Relaxed crystal structures

SnS (Pnma), relaxed in optB88-vdW:
{"group": "Pnma", "cell": {"a": 11.415, "b": 4.031, "c": 4.407}, "sites": [["Sn", "4c", 0.1209, 0.25, 0.1286], ["S", "4c", 0.351, 0.25, 0.0276]]}
